Relaxed surfaces of TcMo2Ge (P42/mmc)

Miller indices refer to the conventional cell with roughly a = 4.9 Å, c = 4.9 Å. A slab's termination, or an adsorbate's site, needn't be the most stable one. Unless it was free, the lattice is the bulk crystal's, which may come from another functional.

A (100) slab (6 Ge, 12 Mo and 6 Tc atoms), relaxed in PBEsol with the first 8 atoms held:
24
Lattice="4.8686 0 0 0 4.8976 0 0 0 27.9694" pbc="T T F"
Mo 2.434 2.449 12.159
Mo 1.216 0 13.377
Mo 3.652 0 13.377
Ge 0 2.449 13.377
Mo 2.434 2.449 14.595
Ge 2.434 0 15.811
Tc 0 1.224 15.811
Tc 0 3.673 15.811
Mo 2.434 2.449 7.426
Ge 0 2.449 8.186
Mo 1.192 0 8.576
Mo 3.676 0 8.576
Mo 2.434 2.449 9.69
Ge 2.434 0 10.944
Tc 0 1.245 10.904
Tc 0 3.653 10.904
Mo 2.434 2.449 17.162
Mo 1.233 0 18.199
Mo 3.636 0 18.199
Ge 0 2.449 18.168
Mo 2.434 2.449 19.711
Tc 0 1.184 20.384
Tc 0 3.713 20.384
Ge 2.434 0 20.703

A (100) slab (12 Ge, 24 Mo and 12 Tc atoms), relaxed in PBEsol with the first 18 atoms held:
48
Lattice="6.9058 0 0 0.0411 6.9056 0 0 0 29.1857" pbc="T T F"
Mo 3.453 0 12.159
Mo 0.021 3.453 12.159
Mo 6.048 0.863 13.377
Ge 1.737 1.726 13.377
Mo 4.331 2.59 13.377
Mo 2.616 4.315 13.377
Ge 5.21 5.179 13.377
Mo 0.899 6.043 13.377
Mo 3.453 0 14.595
Mo 0.021 3.453 14.595
Tc 0.868 0.863 15.811
Ge 5.19 1.726 15.811
Tc 2.605 2.59 15.811
Tc 4.342 4.316 15.811
Ge 1.757 5.179 15.811
Tc 6.078 6.042 15.811
Mo 3.453 0 17.027
Mo 0.021 3.453 17.027
Mo 3.453 0 7.521
Ge 1.647 1.816 8.293
Ge 5.3 5.089 8.293
Mo 6.026 0.812 8.684
Mo 4.281 2.568 8.684
Mo 2.666 4.337 8.684
Mo 0.921 6.093 8.684
Mo 0.021 3.453 9.54
Mo 3.453 0 9.741
Tc 0.899 0.862 10.944
Tc 2.606 2.558 10.944
Tc 4.341 4.347 10.944
Tc 6.047 6.044 10.944
Ge 5.231 1.768 10.986
Ge 1.716 5.138 10.986
Mo 6.043 0.891 18.225
Ge 1.777 1.686 18.199
Mo 4.36 2.585 18.225
Mo 2.587 4.321 18.225
Ge 5.17 5.22 18.199
Mo 0.904 6.014 18.225
Mo 0.021 3.453 19.455
Mo 3.453 0 19.661
Tc 0.814 0.862 20.469
Tc 2.607 2.644 20.469
Tc 4.34 4.261 20.469
Tc 6.133 6.044 20.469
Ge 5.125 1.662 20.887
Ge 1.822 5.244 20.887
Mo 0.021 3.453 21.656

A (110) slab (6 Ge, 12 Mo and 6 Tc atoms), relaxed in PBEsol:
24
Lattice="4.8976 0 0 0 6.8852 0 0 0 24.9078" pbc="T T F"
Ge 2.449 1.675 7.397
Mo 0 1.239 8.197
Mo 2.449 5.87 8.265
Tc 1.236 3.422 9.165
Tc 3.661 3.422 9.165
Mo 0 6.026 9.604
Mo 2.449 0.744 9.852
Ge 0 1.654 10.779
Ge 2.449 5.17 10.785
Mo 2.449 2.59 11.618
Mo 0 4.348 11.552
Tc 1.224 6.873 12.454
Tc 3.673 6.873 12.454
Mo 0 2.59 13.29
Mo 2.449 4.348 13.356
Ge 2.449 1.654 14.129
Ge 0 5.17 14.122
Mo 0 0.744 15.056
Mo 2.449 6.026 15.304
Tc 1.213 3.422 15.742
Tc 3.685 3.422 15.742
Mo 0 5.87 16.643
Mo 2.449 1.239 16.711
Ge 0 1.675 17.511

A (001) slab (12 Ge, 24 Mo and 12 Tc atoms), relaxed in PBEsol:
48
Lattice="6.8852 0 0 0 6.8852 0 0 0 29.2728" pbc="T T F"
Tc 0 0 7.659
Ge 1.807 1.807 8.288
Ge 5.079 5.079 8.288
Mo 4.332 0.81 8.673
Mo 6.075 2.553 8.673
Mo 0.81 4.332 8.673
Mo 2.553 6.075 8.673
Tc 3.443 3.443 9.439
Tc 0 0 9.864
Mo 2.558 0.858 10.968
Ge 5.129 1.756 11.01
Mo 0.858 2.558 10.968
Mo 6.027 4.327 10.968
Ge 1.756 5.129 11.01
Mo 4.327 6.027 10.968
Tc 3.443 3.443 12
Tc 0 0 12.314
Mo 4.31 0.858 13.43
Ge 1.749 1.749 13.392
Mo 6.027 2.575 13.43
Mo 0.858 4.31 13.43
Ge 5.136 5.136 13.392
Mo 2.575 6.027 13.43
Tc 3.443 3.443 14.545
Tc 0 0 14.728
Mo 2.585 0.868 15.842
Mo 0.868 2.585 15.842
Mo 6.017 4.3 15.842
Mo 4.3 6.017 15.842
Ge 5.191 1.694 15.881
Ge 1.694 5.191 15.881
Tc 3.443 3.443 16.959
Tc 0 0 17.272
Mo 4.3 0.885 18.305
Ge 1.687 1.687 18.263
Mo 6 2.585 18.305
Mo 0.885 4.3 18.305
Ge 5.198 5.198 18.263
Mo 2.585 6 18.305
Tc 3.443 3.443 19.409
Tc 0 0 19.834
Mo 2.633 0.889 20.6
Mo 0.889 2.633 20.6
Mo 5.996 4.252 20.6
Mo 4.252 5.996 20.6
Ge 5.249 1.636 20.984
Ge 1.636 5.249 20.984
Tc 3.443 3.443 21.614

A (211) slab (12 Ge, 24 Mo and 12 Tc atoms), relaxed in PBEsol:
48
Lattice="6.9058 0 0 -0.0411 8.4493 0 0 0 25.5232" pbc="T T F"
Mo 4.091 4.706 7.534
Tc 6.181 0.545 7.58
Ge 1.84 1.484 7.706
Ge 1.571 5.709 7.659
Mo 6.856 3.547 7.818
Mo 3.515 7.803 7.808
Mo 5.829 6.211 8.282
Tc 4.466 2.028 8.355
Mo 0.729 7.734 9.244
Tc 2.659 3.504 9.327
Mo 0.058 2.187 9.733
Mo 3.334 6.403 9.717
Ge 5.18 4.218 9.837
Ge 5.102 8.442 9.852
Tc 0.889 4.95 10.245
Mo 2.51 0.71 10.275
Tc 5.994 6.315 11.238
Mo 4.275 2.096 11.285
Ge 1.651 7.067 11.747
Mo 6.882 0.723 11.78
Ge 1.689 2.841 11.789
Mo 3.405 4.941 11.778
Mo 6.009 3.512 12.262
Tc 4.234 7.742 12.258
Tc 2.59 0.74 13.265
Mo 0.814 4.971 13.261
Mo 3.418 3.542 13.746
Ge 5.135 5.642 13.734
Mo 6.847 7.76 13.743
Ge 5.172 1.415 13.776
Mo 2.549 6.386 14.238
Tc 0.83 2.167 14.285
Mo 4.314 7.773 15.248
Tc 5.934 3.532 15.279
Ge 1.721 0.041 15.672
Ge 1.643 4.264 15.686
Mo 3.49 2.08 15.806
Mo 6.766 6.296 15.79
Tc 4.164 4.979 16.197
Mo 6.095 0.748 16.279
Mo 0.994 2.272 17.241
Tc 2.357 6.455 17.168
Mo 3.308 0.679 17.715
Mo 6.873 4.936 17.705
Ge 4.983 6.999 17.817
Ge 5.253 2.774 17.864
Tc 0.643 7.937 17.943
Mo 2.732 3.777 17.989

A (101) slab (6 Ge, 12 Mo and 6 Tc atoms), relaxed in PBEsol with the first 10 atoms held:
24
Lattice="4.8686 0 0 0 6.9058 0 0 0 24.9384" pbc="T T F"
Ge 2.434 0.041 10.743
Ge 0 3.494 10.743
Tc 0 0.909 11.606
Mo 2.434 2.635 11.607
Mo 1.216 5.231 12.469
Mo 3.652 5.231 12.469
Mo 2.434 0.92 13.332
Tc 0 2.646 13.332
Ge 0 0.062 14.196
Ge 2.434 3.515 14.196
Ge 0 6.816 7.399
Mo 2.434 6.313 8.174
Tc 0 4.177 8.316
Mo 1.201 1.753 9.094
Mo 3.667 1.753 9.094
Mo 2.434 4.371 9.679
Tc 0 6.002 9.863
Mo 2.434 6.003 15.08
Tc 0 4.323 15.312
Mo 1.234 1.797 15.841
Mo 3.635 1.797 15.841
Mo 2.434 4.31 16.702
Tc 0 6.395 16.691
Ge 2.434 0.023 17.544

A (210) slab (20 Ge, 40 Mo and 20 Tc atoms), relaxed in PBEsol:
80
Lattice="4.8976 0 0 0 21.7728 0 0 0 25.4664" pbc="T T F"
Ge 0 19.582 7.396
Mo 0 2.308 8.101
Ge 2.449 11.898 8.089
Mo 0 13.169 8.089
Ge 2.449 1.056 8.16
Mo 2.449 19.958 8.269
Mo 2.449 3.719 8.442
Mo 2.449 9.142 8.44
Mo 2.449 14.572 8.453
Tc 1.198 17.531 8.616
Tc 3.7 17.531 8.616
Tc 1.184 6.648 8.657
Tc 3.714 6.648 8.657
Mo 0 0.117 8.892
Mo 0 11.013 8.929
Ge 0 15.332 9.336
Ge 0 4.463 9.358
Mo 0 8.765 9.897
Mo 0 19.662 10.068
Mo 2.449 21.211 10.402
Mo 2.449 4.862 10.546
Mo 2.449 10.366 10.465
Mo 2.449 15.743 10.539
Tc 1.231 2.204 10.554
Tc 3.666 2.204 10.554
Tc 1.228 13.078 10.552
Tc 3.67 13.078 10.552
Ge 2.449 18.538 10.648
Ge 2.449 7.639 10.67
Mo 0 17.448 11.144
Mo 0 6.597 11.171
Ge 0 0.038 11.589
Ge 0 10.885 11.607
Mo 0 4.367 12.164
Mo 0 15.24 12.167
Mo 2.449 0.551 12.666
Ge 2.449 3.266 12.733
Tc 1.224 8.706 12.725
Tc 3.674 8.706 12.725
Mo 2.449 11.439 12.706
Ge 2.449 14.152 12.733
Tc 1.224 19.598 12.742
Tc 3.674 19.598 12.742
Mo 2.449 5.981 12.801
Mo 2.449 16.865 12.76
Mo 0 2.165 13.303
Mo 0 13.065 13.299
Ge 0 6.494 13.877
Ge 0 17.42 13.859
Mo 0 10.857 14.322
Mo 0 21.708 14.295
Ge 2.449 9.767 14.818
Ge 2.449 20.666 14.796
Mo 2.449 1.67 14.92
Tc 1.231 4.328 14.912
Tc 3.666 4.328 14.912
Mo 2.449 12.562 14.928
Tc 1.228 15.227 14.915
Tc 3.67 15.227 14.915
Mo 2.449 17.939 15.001
Mo 2.449 7.094 15.065
Mo 0 8.642 15.399
Mo 0 19.54 15.569
Ge 0 2.068 16.109
Ge 0 12.972 16.13
Mo 0 17.291 16.537
Mo 0 6.414 16.574
Tc 1.184 21.657 16.809
Tc 3.714 21.657 16.809
Tc 1.198 10.773 16.85
Tc 3.7 10.773 16.85
Mo 2.449 2.813 17.024
Mo 2.449 13.733 17.014
Mo 2.449 19.163 17.027
Mo 2.449 8.346 17.198
Ge 2.449 5.476 17.306
Mo 0 4.224 17.365
Mo 0 15.136 17.377
Ge 2.449 16.407 17.378
Ge 0 8.722 18.071

A (112) slab (12 Ge, 24 Mo and 12 Tc atoms), relaxed in PBEsol:
48
Lattice="6.8852 0 0 0 8.4494 0 0 0 25.5543" pbc="T T F"
Mo 2.729 0.865 7.52
Mo 0.714 5.09 7.52
Ge 5.06 4.192 7.69
Ge 5.268 8.416 7.69
Tc 0.075 2.092 7.854
Tc 3.367 6.316 7.854
Mo 2.424 3.656 8.313
Mo 1.019 7.881 8.313
Mo 4.232 2.15 9.261
Mo 6.096 6.375 9.261
Ge 1.723 1.444 9.84
Tc 6.799 3.481 9.768
Ge 1.719 5.669 9.84
Tc 3.529 7.705 9.768
Mo 5.967 0.744 10.281
Mo 4.36 4.969 10.281
Mo 2.589 3.574 11.273
Mo 0.853 7.799 11.273
Tc 3.443 0.741 11.782
Ge 5.155 2.852 11.778
Tc 0 4.966 11.782
Ge 5.173 7.077 11.778
Mo 0.854 2.168 12.273
Mo 2.589 6.392 12.273
Mo 6.031 0.738 13.282
Mo 4.296 4.963 13.282
Ge 1.73 0.054 13.777
Tc 3.443 2.165 13.772
Ge 1.712 4.279 13.777
Tc 0 6.39 13.772
Mo 6.032 3.557 14.281
Mo 4.296 7.782 14.281
Mo 0.918 2.162 15.273
Mo 2.525 6.387 15.273
Ge 5.162 1.462 15.715
Ge 5.166 5.687 15.715
Tc 3.356 3.65 15.786
Tc 0.087 7.875 15.786
Mo 2.654 0.756 16.294
Mo 0.789 4.98 16.294
Mo 5.866 3.474 17.241
Mo 4.461 7.699 17.241
Tc 6.81 0.814 17.701
Tc 3.518 5.039 17.701
Ge 1.617 2.939 17.864
Ge 1.825 7.164 17.864
Mo 4.156 2.041 18.034
Mo 6.171 6.265 18.034

A (201) slab (20 Ge, 40 Mo and 20 Tc atoms), relaxed in PBEsol:
80
Lattice="4.8686 0 0 0 21.8768 0 0 0 25.4793" pbc="T T F"
Ge 0 1.061 7.43
Ge 2.434 8.876 8.126
Ge 2.434 19.78 8.14
Tc 0 7.576 8.165
Tc 0 18.508 8.164
Mo 2.434 0.625 8.279
Mo 2.434 11.584 8.44
Mo 2.434 6.229 8.472
Mo 2.434 17.145 8.453
Mo 1.183 3.178 8.563
Mo 3.685 3.178 8.563
Mo 1.189 14.127 8.603
Mo 3.679 14.127 8.603
Tc 0 20.714 8.896
Tc 0 9.763 8.993
Ge 0 5.407 9.328
Ge 0 16.336 9.342
Tc 0 12.027 9.909
Tc 0 1.067 10.081
Mo 2.434 21.348 10.429
Mo 2.434 4.972 10.524
Mo 2.434 10.394 10.466
Mo 2.434 15.914 10.533
Ge 2.434 2.17 10.616
Mo 1.224 7.691 10.579
Mo 3.645 7.691 10.579
Mo 1.223 18.615 10.571
Mo 3.645 18.615 10.571
Ge 2.434 13.143 10.653
Tc 0 3.302 11.155
Tc 0 14.217 11.181
Ge 0 9.897 11.645
Ge 0 20.812 11.607
Tc 0 5.516 12.142
Tc 0 16.433 12.15
Mo 1.225 1.134 12.748
Mo 3.644 1.134 12.748
Ge 2.434 6.605 12.74
Mo 2.434 9.34 12.728
Mo 1.225 12.075 12.731
Mo 3.644 12.075 12.731
Ge 2.434 17.543 12.74
Mo 2.434 20.256 12.698
Mo 2.434 3.869 12.751
Mo 2.434 14.83 12.782
Tc 0 7.693 13.338
Tc 0 18.653 13.329
Ge 0 3.312 13.835
Ge 0 14.274 13.873
Tc 0 9.907 14.325
Tc 0 20.869 14.299
Ge 2.434 0.066 14.827
Mo 1.224 5.518 14.901
Mo 3.645 5.518 14.901
Ge 2.434 11.039 14.863
Mo 1.223 16.471 14.908
Mo 3.645 16.471 14.908
Mo 2.434 19.172 14.946
Mo 2.434 2.815 15.013
Mo 2.434 8.238 14.955
Mo 2.434 13.738 15.05
Tc 0 12.142 15.398
Tc 0 1.182 15.571
Ge 0 18.75 16.137
Ge 0 7.802 16.152
Tc 0 3.446 16.486
Tc 0 14.372 16.583
Mo 1.183 10.031 16.916
Mo 3.685 10.031 16.916
Mo 1.189 20.959 16.877
Mo 3.679 20.959 16.877
Mo 2.434 1.625 17.039
Mo 2.434 6.98 17.008
Mo 2.434 17.941 17.027
Mo 2.434 12.584 17.2
Tc 0 5.633 17.314
Ge 2.434 15.306 17.339
Tc 0 16.578 17.315
Ge 2.434 4.333 17.353
Ge 0 12.148 18.049

A (102) slab (20 Ge, 40 Mo and 20 Tc atoms), relaxed in PBEsol:
80
Lattice="4.8686 0 0 0 21.7989 0 0 0 25.5183" pbc="T T F"
Ge 2.434 0.025 7.413
Mo 2.434 4.567 8.074
Ge 0 14.099 8.117
Mo 2.434 15.405 8.092
Ge 0 3.219 8.182
Tc 0 0.429 8.321
Tc 0 5.834 8.466
Tc 0 11.424 8.519
Tc 0 16.719 8.494
Mo 1.23 8.785 8.59
Mo 3.639 8.785 8.59
Mo 1.225 19.734 8.559
Mo 3.644 19.734 8.559
Mo 2.434 2.299 8.904
Mo 2.434 13.192 8.925
Ge 2.434 17.537 9.387
Ge 2.434 6.64 9.459
Mo 2.434 10.932 9.886
Mo 2.434 0.094 10.085
Tc 0 1.653 10.452
Tc 0 12.588 10.509
Tc 0 17.96 10.544
Mo 1.213 4.383 10.581
Mo 3.655 4.383 10.581
Tc 0 7.047 10.565
Mo 1.216 15.268 10.584
Mo 3.653 15.268 10.584
Ge 0 20.761 10.647
Ge 0 9.808 10.659
Mo 2.434 19.674 11.143
Mo 2.434 8.806 11.168
Ge 2.434 2.216 11.64
Ge 2.434 13.083 11.639
Mo 2.434 6.572 12.214
Mo 2.434 17.456 12.187
Tc 0 2.754 12.709
Mo 1.216 10.927 12.735
Mo 3.653 10.927 12.735
Mo 1.216 0.024 12.783
Mo 3.653 0.024 12.783
Ge 0 5.476 12.759
Tc 0 8.197 12.809
Tc 0 13.659 12.751
Ge 0 16.375 12.759
Tc 0 19.091 12.767
Mo 2.434 4.379 13.305
Mo 2.434 15.295 13.331
Ge 2.434 8.736 13.878
Ge 2.434 19.667 13.88
Mo 2.434 2.145 14.351
Mo 2.434 13.077 14.375
Ge 0 1.144 14.859
Mo 1.213 6.569 14.937
Mo 3.655 6.569 14.937
Ge 0 11.99 14.872
Mo 1.216 17.483 14.934
Mo 3.653 17.483 14.934
Tc 0 3.905 14.953
Tc 0 14.79 14.975
Tc 0 20.163 15.009
Tc 0 9.298 15.067
Mo 2.434 10.857 15.433
Mo 2.434 0.02 15.633
Ge 2.434 4.311 16.059
Ge 2.434 15.213 16.131
Mo 2.434 8.652 16.614
Mo 2.434 19.558 16.593
Mo 1.23 2.166 16.929
Mo 3.639 2.166 16.929
Mo 1.225 13.017 16.959
Mo 3.644 13.017 16.959
Tc 0 16.031 17.024
Tc 0 21.326 16.999
Tc 0 5.118 17.052
Tc 0 10.523 17.197
Ge 0 7.732 17.336
Mo 2.434 6.384 17.445
Mo 2.434 17.346 17.426
Ge 0 18.651 17.401
Ge 2.434 10.926 18.105

A (111) slab (16 Ge, 32 Mo and 16 Tc atoms), relaxed in PBEsol:
64
Lattice="6.8852 0 0 0 11.973 0 0 0 25.8467" pbc="T T F"
Mo 5.709 2.615 7.537
Mo 6.21 11.636 7.542
Tc 3.517 0.768 7.602
Ge 5.064 5.117 7.939
Ge 1.776 10.818 7.909
Mo 0.757 1.628 8.618
Mo 1.099 4.465 8.746
Mo 4.457 10.57 8.732
Tc 3.402 2.857 8.803
Mo 4.247 7.619 8.792
Tc 6.763 8.984 8.765
Ge 1.654 7.047 9.249
Ge 5.214 1.03 9.561
Mo 6.083 3.656 10.035
Mo 5.958 6.566 10.035
Mo 2.484 0.517 10.122
Tc 3.445 4.99 10.105
Mo 2.608 9.508 10.078
Tc 0.111 10.949 10.122
Ge 1.701 3.027 10.845
Ge 5.15 9.015 10.855
Mo 4.319 2.592 11.525
Mo 0.888 5.59 11.497
Tc 3.396 6.997 11.49
Mo 0.893 8.5 11.495
Mo 4.265 11.53 11.511
Tc 0.021 1.04 11.552
Ge 5.183 5.065 12.195
Ge 1.735 11.001 12.242
Mo 2.605 1.566 12.929
Tc 0 3.091 12.914
Mo 2.57 4.563 12.919
Mo 6.012 7.528 12.928
Tc 3.443 9 12.933
Mo 6.048 10.525 12.918
Ge 5.178 1.091 13.604
Ge 1.74 7.027 13.652
Mo 0.822 0.562 14.336
Mo 4.331 6.502 14.35
Mo 0.877 9.499 14.322
Tc 3.464 11.052 14.295
Mo 4.336 3.592 14.351
Tc 6.839 5.095 14.357
Ge 1.707 3.076 14.992
Ge 5.143 9.065 15.002
Tc 3.554 1.142 15.725
Tc 0.003 7.102 15.742
Mo 5.926 11.574 15.724
Mo 6.05 2.583 15.768
Mo 2.516 5.526 15.812
Mo 2.64 8.435 15.811
Ge 1.772 11.062 16.286
Ge 5.096 5.044 16.597
Tc 6.844 9.235 17.044
Mo 1.015 1.521 17.115
Tc 3.321 3.107 17.081
Mo 0.804 4.472 17.055
Mo 4.541 7.627 17.101
Mo 4.199 10.464 17.229
Ge 5.218 1.274 17.938
Ge 1.622 6.975 17.908
Tc 0.075 11.323 18.245
Mo 2.768 0.456 18.305
Mo 2.267 9.476 18.31

A (221) slab (28 Ge, 56 Mo and 28 Tc atoms), relaxed in PBEsol:
112
Lattice="10.9384 0 0 -4.3339 13.0706 0 0 0 25.9486" pbc="T T F"
Ge 6.536 11.227 7.409
Mo 6.24 4.599 7.544
Mo 3.945 11.013 7.467
Tc 5.411 1.873 8.019
Tc 3.172 8.463 7.989
Ge -1.058 8.773 8.048
Ge 1.117 2.294 8.052
Mo 9.78 0.841 8.192
Mo 3.373 3.938 8.215
Mo 7.561 7.429 8.2
Mo 1.131 10.453 8.19
Tc 7.581 2.427 8.675
Tc 5.387 9.03 8.669
Ge 2.168 6.195 8.78
Mo 5.03 6.164 8.794
Mo 2.84 12.64 8.772
Ge 0.002 12.73 8.779
Mo -2.639 12.5 8.89
Mo -0.524 6.041 8.975
Tc 9.792 3.245 9.438
Tc 7.639 9.816 9.431
Mo 7.762 5.331 9.539
Mo 3.278 2.082 9.681
Mo 1.104 8.631 9.68
Mo 5.505 11.912 9.713
Ge 5.493 3.694 9.841
Ge 3.295 10.229 9.865
Tc 1.048 3.99 10.138
Tc -1.103 10.525 10.164
Mo 0.668 1.057 10.421
Mo 6.035 1.029 10.529
Mo -1.536 7.625 10.477
Mo 3.856 7.568 10.546
Ge 8.761 1.065 10.605
Ge 6.605 7.579 10.601
Tc 3.271 4.787 10.901
Tc 1.1 11.329 10.931
Mo 3.326 0.181 11.325
Mo 7.707 3.536 11.343
Mo 1.165 6.715 11.297
Ge -1.056 5.125 11.384
Mo 5.525 10.033 11.369
Ge -3.235 11.662 11.372
Tc 5.487 5.452 11.78
Tc 3.316 11.996 11.8
Mo -0.496 2.528 12.149
Ge 2.237 2.567 12.127
Ge 0.065 9.087 12.149
Mo 4.971 2.522 12.153
Mo -2.695 9.097 12.179
Mo 2.79 9.059 12.17
Tc 7.7 6.155 12.554
Tc 5.526 12.708 12.586
Ge 5.495 0.009 12.974
Mo 7.693 1.658 12.972
Mo 1.133 4.923 12.958
Ge 3.328 6.544 12.974
Mo 5.523 8.165 12.991
Mo -1.036 11.43 12.976
Tc 1.131 0.38 13.363
Tc -1.044 6.933 13.395
Mo 3.866 4.029 13.778
Ge 6.591 4 13.8
Mo 9.352 3.991 13.769
Ge 4.42 10.521 13.821
Mo 1.686 10.566 13.795
Mo 7.153 10.56 13.799
Tc 3.34 1.092 14.148
Tc 1.17 7.635 14.169
Ge 9.891 1.426 14.577
Mo 1.132 3.055 14.579
Ge 7.713 7.963 14.565
Mo -1.051 9.552 14.606
Mo 3.33 12.907 14.624
Mo 5.491 6.373 14.652
Tc 5.556 1.759 15.018
Tc 3.385 8.301 15.047
Ge 0.051 5.509 15.348
Ge -2.105 12.022 15.343
Mo 2.801 5.52 15.403
Mo 0.622 12.058 15.42
Mo 8.192 5.463 15.471
Mo 5.988 12.031 15.528
Tc 7.759 2.563 15.785
Tc 5.608 9.098 15.811
Ge 3.361 2.859 16.083
Ge 1.164 9.394 16.108
Mo 1.152 1.176 16.235
Mo 5.553 4.457 16.269
Mo 3.378 11.005 16.268
Mo -1.105 7.756 16.41
Tc -0.983 3.272 16.517
Tc -3.136 9.843 16.511
Mo 7.18 7.046 16.974
Mo 9.296 0.588 17.059
Mo 3.816 0.448 17.176
Ge 6.654 0.358 17.17
Mo 1.626 6.924 17.154
Ge 4.488 6.893 17.168
Tc 1.27 4.058 17.279
Tc -0.924 10.661 17.274
Mo -0.904 5.658 17.749
Mo 3.283 9.15 17.733
Mo 5.525 2.635 17.759
Mo -3.124 12.247 17.756
Ge 7.714 4.315 17.9
Ge 5.54 10.794 17.897
Tc 1.245 11.215 17.93
Tc 3.485 4.625 17.959
Mo 0.416 8.489 18.405
Ge 0.121 1.86 18.54
Mo 2.712 2.075 18.481
